Relaxed structures: Fm-3m Pt(111) on Imm2 Cu2GeTe3(101)

7 cells of Pt(111) on 1 of Cu2GeTe3(101), with [2-31] along [11-1]; the film is strained by −1.1% and −1.3% in the plane and +1.8% along its normal. The learned potential PET-MAD placed the film on the substrate, for up to three pairs of terminations. DFT then relaxed up to 6 Å on each side of the interface, with the rest of the substrate held and the rest of the film rigid, and the same atoms of each slab alone.

The interface (Cu8Ge4Pt42Te12), relaxed in r2SCAN+rVV10:
66
Lattice="7.2717 0 0 3.63 6.3009 0 0 0 38.4" pbc="T T F"
Te 7.251 0.052 6.71
Te 3.593 2.085 6.69
Te 7.313 4.241 6.683
Ge 4.849 4.207 7.501
Cu 4.845 0.038 7.59
Cu 8.465 2.137 7.585
Te 1.265 2.162 10.146
Te 8.396 6.283 10.15
Te 4.787 4.301 10.238
Ge 6.072 2.075 10.98
Cu 2.389 0.084 11.066
Cu 9.637 4.272 11.066
Te 2.438 0.052 13.598
Te 9.626 4.208 13.601
Te 5.995 2.196 13.682
Cu 3.564 2.148 14.438
Cu 7.246 4.282 14.442
Ge 10.891 6.3 14.568
Te 3.482 2.088 16.984
Te 7.29 4.258 16.989
Te 7.098 0.146 17.382
Ge 4.814 4.18 17.869
Cu 4.572 0.073 18.091
Cu 8.449 2.246 18.164
Pt 10.001 6.1 20.077
Pt 1.699 0.695 20.202
Pt 4.269 1.595 20.174
Pt 6.871 2.488 20.212
Pt 2.2 3.414 20.219
Pt 4.794 4.285 20.201
Pt 7.385 5.175 20.208
Pt 4.8 0.086 22.508
Pt 7.381 0.983 22.521
Pt 2.716 1.881 22.547
Pt 5.309 2.785 22.516
Pt 3.22 4.593 22.503
Pt 5.829 5.493 22.519
Pt 7.906 3.684 22.553
Pt 3.238 0.397 24.838
Pt 5.83 1.3 24.821
Pt 8.429 2.198 24.835
Pt 3.751 3.104 24.818
Pt 6.348 3.998 24.818
Pt 8.948 4.907 24.827
Pt 4.272 5.801 24.804
Pt 1.677 0.707 27.108
Pt 4.273 1.607 27.108
Pt 6.869 2.507 27.108
Pt 2.194 3.407 27.108
Pt 4.79 4.307 27.108
Pt 7.386 5.207 27.108
Pt 9.982 6.107 27.108
Pt 4.792 0.106 29.4
Pt 7.388 1.006 29.4
Pt 2.712 1.906 29.4
Pt 5.309 2.806 29.4
Pt 7.905 3.706 29.4
Pt 3.229 4.606 29.4
Pt 5.826 5.507 29.4
Pt 3.234 0.409 31.732
Pt 5.83 1.309 31.732
Pt 8.427 2.209 31.732
Pt 3.751 3.109 31.732
Pt 6.347 4.01 31.732
Pt 8.944 4.91 31.732
Pt 4.268 5.81 31.732

The strained slab of Fm-3m Pt(111) alone (Pt42), relaxed in r2SCAN+rVV10:
42
Lattice="7.2717 0 0 3.63 6.3009 0 0 0 25.6" pbc="T T F"
Pt 1.638 0.631 7.034
Pt 4.234 1.532 7.034
Pt 6.831 2.431 7.034
Pt 2.155 3.331 7.033
Pt 4.752 4.232 7.033
Pt 7.348 5.132 7.033
Pt 9.944 6.031 7.032
Pt 4.773 0.058 9.363
Pt 7.369 0.959 9.364
Pt 2.693 1.858 9.365
Pt 5.289 2.759 9.365
Pt 7.885 3.659 9.365
Pt 3.21 4.559 9.366
Pt 5.806 5.459 9.365
Pt 3.227 0.389 11.657
Pt 5.825 1.287 11.656
Pt 8.42 2.188 11.655
Pt 3.745 3.089 11.656
Pt 6.341 3.988 11.656
Pt 8.937 4.89 11.656
Pt 4.262 5.789 11.655
Pt 1.679 0.701 13.945
Pt 4.275 1.601 13.945
Pt 6.871 2.501 13.945
Pt 2.195 3.401 13.945
Pt 4.792 4.301 13.945
Pt 7.388 5.202 13.945
Pt 9.984 6.102 13.945
Pt 4.793 0.1 16.236
Pt 7.389 1 16.236
Pt 2.714 1.9 16.236
Pt 5.31 2.801 16.236
Pt 7.906 3.701 16.236
Pt 3.231 4.601 16.236
Pt 5.827 5.501 16.236
Pt 3.236 0.403 18.568
Pt 5.832 1.304 18.568
Pt 8.428 2.204 18.568
Pt 3.752 3.104 18.568
Pt 6.349 4.004 18.568
Pt 8.945 4.904 18.568
Pt 4.269 5.804 18.568
